Relaxed surfaces of AlPd4Cu5 (R-3m)

Miller indices refer to the conventional cell with roughly a = 4.2 Å, c = 25.5 Å. A slab's termination, or an adsorbate's site, needn't be the most stable one. Unless it was free, the lattice is the bulk crystal's, which may come from another functional.

A (11-20) slab (5 Al, 25 Cu and 20 Pd atoms), relaxed in r2SCAN+rVV10:
50
Lattice="7.2337 0 0 2.4112 8.5259 0 0 0 22.6328" pbc="T T F"
Al 0 0 7.104
Pd 2.398 0.806 7.131
Cu 4.794 1.795 7.073
Cu 4.851 6.731 7.073
Pd 7.247 7.72 7.131
Pd 7.222 2.534 7.166
Cu 2.405 3.436 7.225
Cu 7.24 5.089 7.225
Pd 2.423 5.992 7.166
Cu 4.822 4.263 7.359
Al 3.617 0 9.175
Pd 6.041 0.83 9.21
Cu 1.253 1.798 9.199
Pd 3.682 2.554 9.223
Pd 5.963 5.972 9.223
Cu 8.392 6.728 9.199
Pd 3.604 7.696 9.21
Cu 6.099 3.434 9.278
Cu 1.206 4.263 9.278
Cu 3.545 5.092 9.278
Al 0 0 11.316
Pd 2.439 0.819 11.316
Cu 4.875 1.804 11.316
Pd 7.313 2.54 11.316
Cu 2.472 3.443 11.316
Cu 4.822 4.263 11.316
Cu 7.173 5.083 11.316
Pd 2.332 5.986 11.316
Cu 4.77 6.721 11.316
Pd 7.206 7.707 11.316
Pd 6.041 0.83 13.422
Cu 1.253 1.798 13.433
Pd 3.682 2.554 13.41
Cu 6.099 3.434 13.355
Cu 1.206 4.263 13.355
Cu 3.545 5.092 13.355
Pd 5.963 5.972 13.41
Cu 8.392 6.728 13.433
Pd 3.604 7.696 13.422
Al 3.617 0 13.458
Cu 4.822 4.263 15.274
Cu 2.405 3.436 15.408
Cu 7.24 5.089 15.408
Al 0 0 15.529
Pd 2.398 0.806 15.502
Pd 7.222 2.534 15.467
Pd 2.423 5.992 15.467
Pd 7.247 7.72 15.502
Cu 4.794 1.795 15.559
Cu 4.851 6.731 15.559

A (1 0 -1 10) slab (5 Al, 25 Cu and 20 Pd atoms), relaxed in r2SCAN+rVV10:
50
Lattice="4.1764 0 0 0 14.7662 0 0 0 22.7953" pbc="T T F"
Cu 0 5.933 7.109
Pd 2.088 1.416 7.211
Al 0 2.855 7.173
Pd 2.088 4.351 7.199
Cu 0 14.635 7.228
Pd 2.088 7.411 7.255
Cu 0 8.988 7.261
Cu 0 11.819 7.275
Pd 2.088 13.238 7.297
Cu 2.088 10.456 7.411
Pd 0 4.411 9.221
Al 2.088 5.886 9.218
Pd 0 1.404 9.283
Cu 2.088 2.828 9.321
Pd 0 7.358 9.3
Cu 2.088 8.927 9.262
Cu 0 13.325 9.331
Pd 0 10.387 9.356
Cu 2.088 11.918 9.393
Cu 2.088 14.71 9.366
Pd 2.088 4.384 11.291
Pd 2.088 7.371 11.335
Cu 0 0.052 11.423
Cu 2.088 1.477 11.398
Cu 0 2.902 11.372
Cu 0 5.802 11.432
Al 0 8.86 11.398
Cu 0 11.918 11.363
Pd 2.088 10.349 11.46
Pd 2.088 13.336 11.504
Cu 2.088 3.01 13.429
Cu 2.088 5.802 13.402
Pd 0 7.334 13.439
Cu 2.088 0.126 13.474
Pd 0 1.55 13.512
Cu 0 4.395 13.464
Cu 2.088 8.794 13.534
Pd 0 10.362 13.496
Al 2.088 11.835 13.577
Pd 0 13.31 13.575
Cu 2.088 7.264 15.384
Pd 2.088 4.482 15.499
Cu 0 5.901 15.52
Cu 0 8.732 15.534
Pd 2.088 10.309 15.54
Al 0 0.099 15.622
Pd 2.088 1.538 15.584
Cu 0 3.085 15.567
Pd 2.088 13.369 15.596
Cu 0 11.787 15.686

A (2 1 -3 10) slab (9 Al, 45 Cu and 36 Pd atoms), relaxed in r2SCAN+rVV10:
90
Lattice="9.7952 0 0 -1.7807 10.9052 0 0 0 24.0187" pbc="T T F"
Cu 8.986 1.417 7.206
Pd 4.962 7.977 7.201
Cu 3.436 10.057 7.201
Pd 7.508 3.619 7.27
Al 6.225 5.798 7.304
Cu 0.166 7.963 7.326
Pd -1.258 10.136 7.327
Pd 3.993 1.342 7.373
Cu 2.715 3.534 7.49
Cu 1.439 5.739 7.532
Cu -0.895 5.571 8.158
Cu 2.571 7.816 8.182
Al 6.222 9.863 8.233
Pd 6.662 1.071 8.283
Cu 5.189 3.349 8.304
Pd 0.356 3.371 8.347
Pd 3.937 5.572 8.332
Pd 7.567 7.681 8.336
Cu 1.723 1.228 8.374
Cu 1.299 9.938 8.441
Al 7.98 2.863 9.547
Pd 4.021 9.431 9.542
Pd 9.316 0.694 9.627
Pd 6.708 5.097 9.607
Pd 0.528 7.171 9.638
Cu 5.294 7.276 9.576
Cu -0.759 9.393 9.623
Cu 4.488 0.68 9.69
Cu 3.206 2.802 9.738
Cu 1.893 4.934 9.726
Cu 0.96 2.568 10.727
Cu 3.125 6.932 10.742
Pd 2.234 0.37 10.821
Cu 6.999 0.372 10.802
Pd 5.765 2.603 10.761
Pd -0.498 4.724 10.798
Cu 4.386 4.765 10.804
Al 8.039 6.943 10.775
Cu 1.829 9.09 10.818
Pd 6.698 9.115 10.773
Pd 5.769 6.616 11.919
Cu 4.38 8.768 11.949
Al 0 0 12.009
Cu 4.898 0 12.009
Pd 8.457 2.206 11.95
Cu 6.996 4.397 12.047
Cu 1.018 6.508 11.972
Cu 3.634 2.138 12.07
Pd 2.246 4.29 12.1
Pd -0.442 8.699 12.068
Pd 1.316 1.79 13.245
Cu 6.186 1.815 13.201
Al -0.024 3.962 13.244
Cu 3.628 6.141 13.215
Pd 8.512 6.181 13.221
Cu 1.015 10.533 13.216
Pd 5.78 10.535 13.197
Cu 4.89 3.973 13.277
Pd 2.25 8.302 13.258
Cu 7.054 8.337 13.292
Cu 6.122 5.972 14.293
Cu 4.808 8.103 14.281
Cu 3.527 10.226 14.329
Cu 8.773 1.512 14.395
Cu 2.72 3.629 14.442
Pd 7.487 3.734 14.381
Pd 1.307 5.808 14.411
Pd -1.302 10.212 14.392
Pd 3.993 1.474 14.477
Al 0.035 8.042 14.472
Cu 6.716 0.967 15.578
Cu 6.292 9.678 15.644
Pd 0.447 3.224 15.683
Pd 4.078 5.333 15.686
Pd 7.659 7.534 15.672
Cu 2.826 7.557 15.714
Pd 1.352 9.834 15.736
Al 1.793 1.042 15.786
Cu 5.444 3.09 15.837
Cu 8.909 5.334 15.86
Cu 6.576 5.166 16.487
Cu 5.3 7.371 16.528
Pd 4.021 9.564 16.646
Pd 9.273 0.769 16.692
Cu 7.849 2.942 16.693
Al 1.789 5.108 16.714
Pd 0.507 7.286 16.749
Cu 4.578 0.848 16.818
Pd 3.052 2.928 16.818
Cu -0.972 9.489 16.812

A (11-23) slab (6 Al, 30 Cu and 24 Pd atoms), relaxed in r2SCAN+rVV10 with the first 22 atoms held:
60
Lattice="7.2337 0 0 -1.2056 8.7779 0 0 0 26.2394" pbc="T T F"
Pd 0 0.502 10.986
Cu 2.411 1.359 11.196
Cu 4.822 2.153 11.391
Cu 0 2.948 11.586
Pd 2.411 3.805 11.796
Cu 4.822 4.541 11.976
Pd 0 5.492 12.209
Al 2.411 6.294 12.405
Pd 4.822 7.096 12.602
Cu 0 8.047 12.834
Pd 3.617 0.005 13.015
Cu 6.028 0.862 13.225
Cu 1.206 1.657 13.419
Cu 3.617 2.451 13.614
Pd 6.028 3.309 13.824
Cu 1.206 4.045 14.004
Pd 3.617 4.995 14.237
Al 6.028 5.797 14.433
Pd 1.206 6.6 14.63
Cu 3.617 7.55 14.863
Pd 6.028 8.286 15.043
Cu 2.411 0.366 15.253
Cu 2.199 2.345 7.42
Cu 4.665 3.099 7.613
Cu -0.013 3.806 7.671
Pd 2.391 4.832 7.776
Cu 4.836 5.526 7.867
Pd -0.008 6.454 8.166
Al 2.392 7.28 8.314
Pd 4.817 8.009 8.55
Cu 1.195 0.278 8.646
Pd 3.679 0.931 8.874
Cu 6.14 1.75 9.024
Cu 1.138 2.608 9.508
Cu 3.486 3.382 9.609
Pd 5.933 4.222 9.763
Cu 1.143 5.026 9.941
Pd 3.588 5.961 10.169
Al 6.02 6.757 10.34
Pd 1.186 7.614 10.55
Cu 3.619 8.535 10.784
Cu 4.816 1.162 15.461
Cu -0.021 1.958 15.649
Pd 2.407 2.829 15.863
Cu 4.839 3.56 16.054
Pd 0.045 4.496 16.267
Al 2.461 5.347 16.49
Pd 4.877 6.16 16.638
Cu 0.077 7.073 16.854
Pd 2.435 7.876 17.11
Cu 4.821 8.718 17.333
Cu 1.218 0.705 17.412
Cu 3.643 1.568 17.676
Pd 6.1 2.413 17.9
Cu 1.309 3.086 18.138
Pd 3.71 4.094 18.289
Al 6.122 4.867 18.489
Pd 1.314 5.645 18.631
Cu 3.744 6.611 18.87
Pd 6.172 7.276 18.989

A (21-31) slab (8 Al, 40 Cu and 32 Pd atoms), relaxed in r2SCAN+rVV10 with the first 30 atoms held:
80
Lattice="8.8603 0 0 -2.9529 10.6478 0 0 0 25.0695" pbc="T T F"
Al -1.969 7.645 10.553
Pd 4.426 6.961 10.689
Cu 2.003 6.289 10.824
Pd -0.517 5.59 10.964
Cu 5.812 4.888 11.104
Cu 3.446 4.232 11.235
Cu 1.08 3.576 11.366
Pd 7.409 2.874 11.507
Cu 4.889 2.175 11.647
Pd 2.465 1.503 11.781
Al 0 0.819 11.918
Pd 6.395 0.135 12.055
Cu 1.018 10.111 12.189
Pd -1.502 9.412 12.329
Cu 4.827 8.71 12.469
Cu 2.462 8.054 12.6
Cu 0.096 7.398 12.732
Pd 6.425 6.696 12.872
Cu 3.905 5.997 13.012
Pd 1.481 5.325 13.146
Al -0.984 4.641 13.283
Pd 5.411 3.958 13.42
Cu 2.987 3.286 13.554
Pd 0.467 2.587 13.694
Cu 6.796 1.885 13.834
Cu 4.43 1.229 13.965
Cu 2.064 0.572 14.097
Pd 5.441 10.518 14.237
Cu 2.92 9.819 14.377
Pd 0.497 9.147 14.511
Cu 0.904 2.771 7.319
Pd 7.326 1.973 7.496
Cu 3.357 3.307 7.471
Pd 2.325 0.723 7.708
Cu 4.807 1.251 7.747
Al 5.824 10.626 7.825
Pd 3.409 9.897 8.019
Cu 0.922 9.346 8.144
Cu 4.816 7.831 8.319
Pd -1.573 8.604 8.255
Cu 0.077 6.6 8.566
Cu 2.42 7.32 8.645
Cu 3.927 5.327 8.833
Pd 6.451 5.908 8.805
Pd 1.517 4.538 9.011
Al -0.955 3.876 9.068
Pd 5.405 3.251 9.222
Pd 0.417 1.775 9.617
Cu 2.988 2.418 9.56
Cu 6.708 1.089 9.745
Cu 4.381 0.359 9.963
Cu -0.935 10.389 9.992
Pd 5.393 9.689 10.142
Cu 2.903 9.012 10.338
Pd 0.477 8.31 10.411
Al -1.953 8.472 14.676
Pd 4.455 7.808 14.782
Cu 2.038 7.087 14.87
Pd -0.463 6.429 15.057
Cu 3.534 5.057 15.24
Cu 5.872 5.744 15.187
Cu 1.162 4.403 15.456
Pd 7.439 3.694 15.569
Cu 4.891 2.934 15.842
Pd 2.45 2.258 15.916
Al -0.02 1.601 16.127
Pd 6.42 0.9 16.155
Cu 3.975 0.223 16.277
Pd -1.507 10.226 16.4
Cu 2.501 8.817 16.547
Cu 4.87 9.493 16.642
Cu 0.118 8.292 16.88
Cu 3.99 6.799 17.043
Pd 6.511 7.523 16.959
Pd 1.514 6.224 17.193
Cu 3.076 4.222 17.428
Al -0.887 5.493 17.369
Pd 5.565 4.821 17.458
Pd 0.541 3.495 17.697
Cu 6.935 2.722 17.825

A (12-32) slab (8 Al, 40 Cu and 32 Pd atoms), relaxed in r2SCAN+rVV10:
80
Lattice="9.7952 0 0 -4.4532 9.6725 0 0 0 24.8769" pbc="T T F"
Pd 1.455 0.196 7.224
Cu 6.33 0.127 7.367
Cu 8.877 1.23 7.395
Pd 4.089 1.314 7.486
Al 1.882 2.583 7.711
Cu 4.572 3.746 7.909
Cu 6.766 2.507 7.965
Pd -0.417 3.664 7.973
Pd 2.281 5.001 8.227
Cu 7.187 4.979 8.319
Pd 4.865 6.25 8.446
Cu -0.079 6.151 8.502
Cu 2.615 7.602 8.569
Pd -2.223 7.499 8.672
Al 5.34 8.693 8.86
Cu 0.409 8.613 8.977
Cu 2.823 0.212 9.346
Pd 7.689 0.304 9.386
Cu 5.374 1.352 9.644
Pd 0.526 1.488 9.579
Pd 3.15 2.754 9.909
Cu 8.085 2.791 10.001
Pd 5.787 3.886 10.14
Cu 0.831 4.036 10.131
Al 3.59 5.233 10.351
Cu -1.331 5.211 10.463
Cu 6.287 6.367 10.541
Pd 1.369 6.491 10.551
Cu -0.878 7.663 10.882
Pd 4.038 7.702 10.86
Pd -3.167 8.898 11.159
Cu 1.732 8.933 11.165
Cu 8.911 0.599 11.543
Pd 3.997 0.457 11.575
Al 1.789 1.698 11.783
Cu 6.693 1.664 11.801
Cu 4.559 2.87 12.106
Pd -0.381 3.019 12.135
Cu 7.101 4.071 12.329
Pd 2.267 4.168 12.32
Cu 0.022 5.519 12.547
Pd 4.855 5.423 12.557
Pd -2.292 6.572 12.742
Cu 2.564 6.72 12.771
Cu 0.43 7.927 13.076
Al 5.333 7.893 13.093
Cu -1.788 8.992 13.334
Pd 3.126 9.134 13.302
Pd 0.495 0.693 13.718
Cu 5.391 0.658 13.712
Pd 3.084 1.888 14.017
Cu 8.001 1.928 13.994
Pd 5.754 3.1 14.326
Cu 0.835 3.223 14.336
Cu -1.341 4.38 14.414
Al 3.533 4.357 14.526
Cu 6.291 5.554 14.746
Pd 1.335 5.705 14.737
Cu -0.962 6.8 14.876
Pd 3.973 6.837 14.968
Cu 1.749 8.239 15.233
Pd -3.198 8.102 15.297
Pd -0.566 9.287 15.49
Cu 4.299 9.379 15.531
Cu 6.713 0.978 15.9
Al 1.782 0.898 16.017
Pd -0.449 2.092 16.205
Cu 4.508 1.989 16.308
Pd 2.258 3.34 16.431
Cu 7.202 3.44 16.375
Cu -0.064 4.612 16.558
Pd 4.842 4.59 16.649
Pd -2.256 5.927 16.904
Cu 0.357 7.084 16.912
Cu 2.551 5.844 16.968
Al 5.241 7.007 17.166
Pd 3.034 8.277 17.391
Cu -1.754 8.361 17.482
Cu 0.793 9.464 17.51
Pd -4.127 9.395 17.653

A (1 0 -1 13) slab (6 Al, 30 Cu and 24 Pd atoms), relaxed in r2SCAN+rVV10 with the first 23 atoms held:
60
Lattice="4.1764 0 0 -2.0882 17.8419 0 0 0 24.5077" pbc="T T F"
Cu 2.088 13.915 10.454
Cu 0 12.466 10.597
Cu 2.088 11.016 10.739
Pd 0 9.535 10.938
Cu 2.088 8.114 11.028
Pd 0 6.587 11.311
Al 2.088 5.133 11.461
Pd 0 3.679 11.61
Cu 2.088 2.153 11.894
Pd 0 0.732 11.983
Cu 0 17.093 12.183
Cu 2.088 15.643 12.325
Cu 0 14.193 12.467
Pd 2.088 12.712 12.667
Cu 0 11.291 12.756
Pd 2.088 9.764 13.04
Al 0 8.31 13.189
Pd 2.088 6.857 13.339
Cu 0 5.33 13.622
Pd 2.088 3.909 13.712
Cu 0 2.428 13.911
Cu 2.088 0.978 14.053
Cu 2.088 17.37 14.196
Cu 2.088 4.619 7.386
Cu 0 6.033 7.397
Cu 2.088 1.692 7.577
Pd 0 3.147 7.563
Pd 0 0.174 7.861
Al 0 16.547 7.979
Pd 2.088 15.14 8.196
Cu 0 13.594 8.402
Pd 2.088 12.195 8.575
Cu 0 10.753 8.722
Cu 0 7.994 8.935
Cu 2.088 9.363 8.944
Pd 2.088 6.479 9.093
Cu 0 4.919 9.389
Pd 2.088 3.359 9.607
Al 0 1.911 9.715
Pd 2.088 0.467 9.877
Pd 0 15.369 10.25
Cu 2.088 16.79 10.162
Pd 0 15.923 14.402
Cu 2.088 14.506 14.484
Pd 0 12.983 14.764
Al 2.088 11.538 14.909
Pd 0 10.055 15.028
Pd 0 7.029 15.43
Cu 2.088 8.418 15.507
Cu 2.088 5.522 15.644
Cu 0 4.088 15.692
Cu 2.088 2.697 15.926
Pd 0 1.258 16.074
Cu 0 17.704 16.252
Pd 2.088 16.167 16.459
Al 0 14.753 16.669
Pd 2.088 13.307 16.776
Pd 2.088 10.394 17.051
Cu 0 11.79 17.054
Cu 0 8.883 17.203

A (21-31) slab (8 Al, 40 Cu and 32 Pd atoms), relaxed in r2SCAN+rVV10 with the first 30 atoms held:
80
Lattice="8.8603 0 0 -2.9529 10.6478 0 0 0 25.0604" pbc="T T F"
Pd 0.497 8.328 10.547
Al -1.969 7.645 10.684
Pd 4.426 6.961 10.821
Cu 2.003 6.289 10.955
Pd -0.517 5.59 11.095
Cu 5.812 4.888 11.235
Cu 3.446 4.232 11.366
Cu 1.08 3.576 11.498
Pd 7.409 2.874 11.638
Cu 4.889 2.175 11.778
Pd 2.465 1.503 11.912
Al 0 0.819 12.049
Pd 6.395 0.135 12.186
Cu 1.018 10.111 12.32
Pd -1.502 9.412 12.46
Cu 4.827 8.71 12.6
Cu 2.462 8.054 12.732
Cu 0.096 7.398 12.863
Pd 6.425 6.696 13.003
Cu 3.905 5.997 13.143
Pd 1.481 5.325 13.277
Al -0.984 4.641 13.414
Pd 5.411 3.958 13.551
Cu 2.987 3.286 13.685
Pd 0.467 2.587 13.825
Cu 6.796 1.885 13.965
Cu 4.43 1.229 14.097
Cu 2.064 0.572 14.228
Pd 5.441 10.518 14.368
Cu 2.92 9.819 14.508
Cu 5.665 4.061 7.23
Cu 0.911 2.772 7.453
Pd 7.305 2.044 7.618
Cu 3.342 3.317 7.57
Pd 2.332 0.716 7.838
Cu 4.817 1.312 7.803
Al 5.819 10.64 7.95
Pd 3.407 9.924 8.13
Cu 0.931 9.349 8.271
Cu 4.818 7.843 8.437
Pd -1.571 8.608 8.386
Cu 0.08 6.618 8.701
Cu 2.428 7.318 8.778
Cu 3.961 5.333 8.875
Pd 6.46 5.893 8.901
Pd 1.526 4.557 9.14
Al -0.955 3.893 9.189
Pd 5.358 3.181 9.484
Pd 0.401 1.775 9.743
Cu 2.926 2.423 9.679
Cu 6.731 1.064 9.873
Cu 4.382 0.391 10.058
Cu -0.932 10.392 10.123
Pd 5.402 9.685 10.269
Cu 2.913 9.027 10.452
Pd 0.507 9.127 14.639
Al -1.95 8.475 14.803
Pd 4.463 7.803 14.915
Cu 2.044 7.083 14.994
Pd -0.462 6.426 15.177
Cu 5.882 5.722 15.323
Cu 3.523 5.064 15.361
Cu 1.142 4.392 15.582
Pd 7.418 3.642 15.772
Cu 4.871 2.954 15.923
Pd 2.455 2.25 16.045
Al -0.011 1.61 16.245
Pd 6.425 0.928 16.264
Cu 3.983 0.215 16.39
Pd -1.502 10.225 16.532
Cu 2.513 8.8 16.673
Cu 4.876 9.505 16.759
Cu 0.127 8.289 17.008
Pd 6.519 7.519 17.079
Cu 4.009 6.774 17.173
Pd 1.531 6.222 17.313
Cu 3.1 4.218 17.544
Al -0.871 5.48 17.464
Pd 5.588 4.802 17.577
Pd 0.584 3.501 17.811

A (13-41) slab (11 Al, 55 Cu and 44 Pd atoms), relaxed in r2SCAN+rVV10 with the first 42 atoms held:
110
Lattice="10.6484 0 0 1.6394 12.0659 0 0 0 25.2073" pbc="T T F"
Pd 5.346 5.437 10.549
Cu 7.452 7.01 10.652
Cu 9.421 8.479 10.749
Cu 11.389 9.949 10.845
Pd 2.847 11.522 10.948
Cu 3.304 1.022 11.051
Pd 5.321 2.527 11.149
Al 7.372 4.059 11.25
Pd 9.424 5.591 11.35
Cu 11.44 7.096 11.449
Pd 2.889 8.662 11.552
Cu 4.995 10.235 11.655
Cu 7.293 1.108 11.847
Cu 6.964 11.704 11.751
Pd 9.399 2.681 11.95
Cu 0.847 4.247 12.053
Pd 2.864 5.752 12.152
Al 4.915 7.284 12.252
Pd 6.967 8.816 12.353
Cu 8.983 10.321 12.451
Pd 11.08 11.887 12.554
Cu 0.899 1.394 12.657
Cu 2.867 2.864 12.753
Cu 4.836 4.333 12.85
Pd 6.942 5.906 12.953
Cu 9.039 7.472 13.055
Pd 11.055 8.977 13.154
Al 2.458 10.509 13.255
Pd 4.51 12.041 13.355
Cu 4.887 1.481 13.454
Pd 6.984 3.046 13.556
Cu 9.09 4.619 13.659
Cu 11.059 6.089 13.756
Cu 2.379 7.558 13.852
Pd 4.485 9.131 13.955
Cu 6.582 10.697 14.058
Pd 6.959 0.136 14.157
Al 9.01 1.668 14.257
Pd 11.062 3.2 14.357
Cu 2.43 4.706 14.456
Pd 4.527 6.271 14.559
Cu 6.633 7.844 14.662
Pd 6.076 1.593 7.271
Al 8.041 3.111 7.349
Pd 10.049 4.628 7.401
Pd 3.626 7.71 7.628
Cu 1.477 6.116 7.654
Cu 5.663 9.311 7.665
Cu 8.071 0.177 7.81
Pd 10.118 1.795 7.963
Cu 7.658 10.84 7.965
Cu 1.564 3.398 8.081
Pd 3.637 4.869 8.172
Al 5.668 6.43 8.218
Pd 7.698 7.977 8.353
Cu 9.753 9.513 8.466
Cu 1.68 0.588 8.563
Pd 11.873 11.066 8.575
Cu 3.671 2.069 8.805
Cu 5.674 3.562 8.758
Pd 7.72 5.122 8.871
Cu 9.849 6.683 8.98
Pd 1.211 8.206 9.101
Al 3.268 9.711 9.125
Pd 5.274 11.214 9.272
Cu 5.629 0.635 9.522
Pd 7.729 2.16 9.584
Cu 9.831 3.736 9.66
Cu 1.143 5.2 9.829
Cu 3.118 6.686 9.844
Pd 5.248 8.282 9.957
Cu 7.34 9.827 10.093
Al 9.814 0.815 10.231
Pd 9.378 11.353 10.159
Pd 1.22 2.341 10.343
Cu 3.235 3.876 10.468
Cu 8.599 9.351 14.751
Cu 10.592 10.801 14.861
Pd 0.419 0.326 14.958
Cu 2.525 1.864 15.007
Pd 4.556 3.388 15.16
Al 6.608 4.941 15.266
Pd 8.7 6.431 15.344
Cu 10.676 8.016 15.381
Pd 2.132 9.518 15.54
Cu 4.548 0.499 15.608
Cu 4.236 11.102 15.661
Cu 6.486 1.855 16.049
Pd 8.564 3.461 15.975
Cu 10.66 4.914 16.237
Pd 2.011 6.532 16.204
Al 4.076 8.042 16.395
Pd 6.151 9.602 16.394
Cu 8.158 11.185 16.496
Pd 8.694 0.644 16.554
Cu 2.153 3.642 16.636
Cu 10.708 2.284 16.729
Cu 4.056 5.191 16.914
Pd 6.175 6.764 16.94
Cu 8.26 8.321 17.002
Pd 10.316 9.846 17.147
Pd 2.068 0.894 17.303
Al 1.708 11.376 17.263
Cu 4.243 2.251 17.355
Pd 6.242 3.983 17.443
Cu 10.338 7.037 17.472
Cu 8.385 5.495 17.613
Cu 1.712 8.481 17.809
Cu 5.881 11.717 17.776
Pd 3.747 10.083 17.871

A (2 1 -3 13) slab (10 Al, 50 Cu and 40 Pd atoms), relaxed in r2SCAN+rVV10 with the first 37 atoms held:
100
Lattice="10.6484 0 0 2.457 10.773 0 0 0 25.3769" pbc="T T F"
Cu 6.143 1.837 10.6
Cu 5.761 4.353 10.693
Pd 5.327 6.88 10.822
Cu 4.994 9.385 10.881
Pd 2.026 1.157 11.065
Al 1.638 3.674 11.162
Pd 11.898 6.191 11.259
Cu 11.388 8.736 11.443
Pd 8.597 0.468 11.501
Cu 8.163 2.995 11.631
Cu 7.781 5.511 11.723
Cu 7.399 8.027 11.815
Pd 6.965 10.554 11.945
Cu 4.175 2.286 12.003
Pd 3.664 4.831 12.187
Al 3.276 7.348 12.284
Pd 2.888 9.865 12.382
Cu 10.569 1.637 12.565
Pd 10.235 4.142 12.624
Cu 9.801 6.669 12.753
Cu 9.419 9.185 12.846
Cu 6.58 0.928 12.938
Pd 6.146 3.455 13.068
Cu 5.813 5.96 13.126
Pd 5.302 8.505 13.31
Al 2.457 0.249 13.407
Pd 2.069 2.766 13.504
Cu 1.558 5.311 13.688
Pd 11.873 7.816 13.746
Cu 11.439 10.344 13.876
Cu 8.6 2.086 13.968
Cu 8.218 4.602 14.061
Pd 7.784 7.129 14.19
Cu 7.451 9.634 14.249
Pd 4.483 1.406 14.433
Al 4.095 3.923 14.53
Pd 3.707 6.44 14.627
Cu 3.424 3.944 7.44
Cu 6.593 9.627 7.398
Cu 3.797 1.407 7.493
Pd 2.97 6.521 7.567
Cu 2.509 9.043 7.567
Pd 10.185 0.858 7.793
Al 9.824 3.376 7.927
Pd 9.465 5.887 7.979
Cu 8.795 8.419 8.055
Pd 6.112 0.191 8.182
Cu 5.722 2.747 8.275
Cu 5.051 7.811 8.429
Cu 1.66 2.099 8.453
Cu 5.324 5.236 8.461
Pd 4.472 10.338 8.543
Pd 1.228 4.577 8.76
Al 11.478 7.117 8.773
Pd 11.021 9.579 8.949
Cu 8.071 1.449 9.102
Pd 7.738 3.962 9.202
Cu 7.302 6.51 9.228
Cu 4.132 0.58 9.644
Cu 7.003 8.909 9.618
Pd 3.665 3.117 9.731
Cu 3.346 5.648 9.807
Pd 2.86 8.22 9.938
Al 13.071 10.715 10.021
Pd 10.272 2.476 10.169
Cu 9.764 5.03 10.315
Pd 9.424 7.541 10.352
Cu 9.018 10.093 10.517
Cu 3.197 9.023 14.796
Pd 0.352 0.779 14.865
Cu 10.625 3.363 14.955
Cu 10.214 5.877 15.034
Cu 9.822 8.367 15.13
Pd 6.958 0.105 15.316
Cu 6.616 2.599 15.376
Pd 6.119 5.147 15.516
Al 5.744 7.673 15.675
Pd 5.347 10.166 15.741
Cu 2.393 1.91 15.878
Pd 2.091 4.385 16.037
Cu 1.663 6.868 16.166
Cu 11.897 9.365 16.207
Cu 9.075 1.031 16.523
Pd 8.648 3.622 16.487
Cu 8.309 6.158 16.607
Pd 7.801 8.814 16.727
Al 4.926 0.518 16.895
Pd 4.5 3.08 16.904
Cu 11.038 2.447 17.13
Cu 4.045 5.61 17.097
Pd 3.699 8.147 17.079
Cu 10.621 5.004 17.24
Cu 3.204 10.684 17.205
Pd 10.262 7.53 17.399
Cu 9.966 10.026 17.595
Pd 6.901 1.76 17.721
Al 6.552 4.257 17.753
Pd 6.174 6.768 17.897
Pd 2.863 1.077 18.117
Cu 5.689 9.346 18.118

A (10-10) slab (9 Al, 45 Cu and 36 Pd atoms), relaxed in r2SCAN+rVV10:
90
Lattice="4.1764 0 0 0 25.5776 0 0 0 23.9249" pbc="T T F"
Cu 0 15.171 7.093
Pd 0 7.642 7.229
Cu 0 10.222 7.186
Pd 0 17.817 7.204
Pd 0 2.412 7.3
Cu 0 20.419 7.255
Pd 0 22.959 7.262
Al 0 25.479 7.285
Cu 0 4.952 7.404
Cu 0 12.682 7.419
Cu 2.088 13.76 8.1
Cu 2.088 18.976 8.113
Al 2.088 8.621 8.213
Pd 2.088 16.277 8.226
Cu 2.088 23.887 8.249
Pd 2.088 6.039 8.298
Pd 2.088 11.176 8.295
Pd 2.088 0.86 8.354
Cu 2.088 3.512 8.365
Cu 2.088 21.399 8.372
Cu 0 6.679 9.541
Pd 0 14.445 9.474
Al 0 17.01 9.465
Pd 0 9.323 9.562
Pd 0 19.57 9.554
Cu 0 22.086 9.599
Pd 0 24.718 9.63
Cu 0 1.75 9.663
Cu 0 4.193 9.695
Cu 0 11.901 9.652
Cu 2.088 15.28 10.649
Cu 2.088 5.112 10.739
Pd 2.088 7.725 10.731
Cu 2.088 10.356 10.74
Cu 2.088 12.82 10.703
Pd 2.088 17.903 10.674
Pd 2.088 23.049 10.734
Al 2.088 0.029 10.811
Pd 2.088 2.582 10.846
Cu 2.088 20.508 10.779
Pd 0 5.985 11.928
Cu 0 13.608 11.863
Pd 0 16.237 11.874
Cu 0 18.865 11.931
Al 0 8.526 11.962
Pd 0 11.066 11.997
Cu 0 21.315 11.962
Cu 0 23.764 11.994
Pd 0 0.814 12.051
Cu 0 3.444 12.062
Pd 2.088 14.47 13.079
Al 2.088 17.023 13.114
Cu 2.088 22.121 13.146
Cu 2.088 4.232 13.222
Cu 2.088 6.696 13.185
Pd 2.088 9.327 13.194
Cu 2.088 11.94 13.186
Pd 2.088 19.58 13.191
Cu 2.088 1.772 13.276
Pd 2.088 24.727 13.25
Cu 0 12.858 14.229
Cu 0 5.15 14.273
Cu 0 15.301 14.262
Pd 0 17.911 14.294
Cu 0 20.543 14.326
Pd 0 7.728 14.363
Cu 0 10.373 14.384
Pd 0 23.059 14.371
Al 0 0.042 14.46
Pd 0 2.606 14.451
Pd 2.088 5.875 15.63
Pd 2.088 11.013 15.627
Cu 2.088 13.54 15.56
Pd 2.088 16.192 15.571
Cu 2.088 21.23 15.553
Pd 2.088 0.775 15.699
Al 2.088 8.431 15.712
Cu 2.088 18.743 15.676
Cu 2.088 3.292 15.824
Cu 2.088 23.654 15.812
Cu 0 4.37 16.506
Cu 0 12.1 16.521
Pd 0 14.64 16.625
Al 0 17.15 16.64
Cu 0 6.83 16.738
Pd 0 9.409 16.696
Pd 0 19.671 16.663
Cu 0 22.21 16.67
Pd 0 24.813 16.721
Cu 0 1.881 16.832
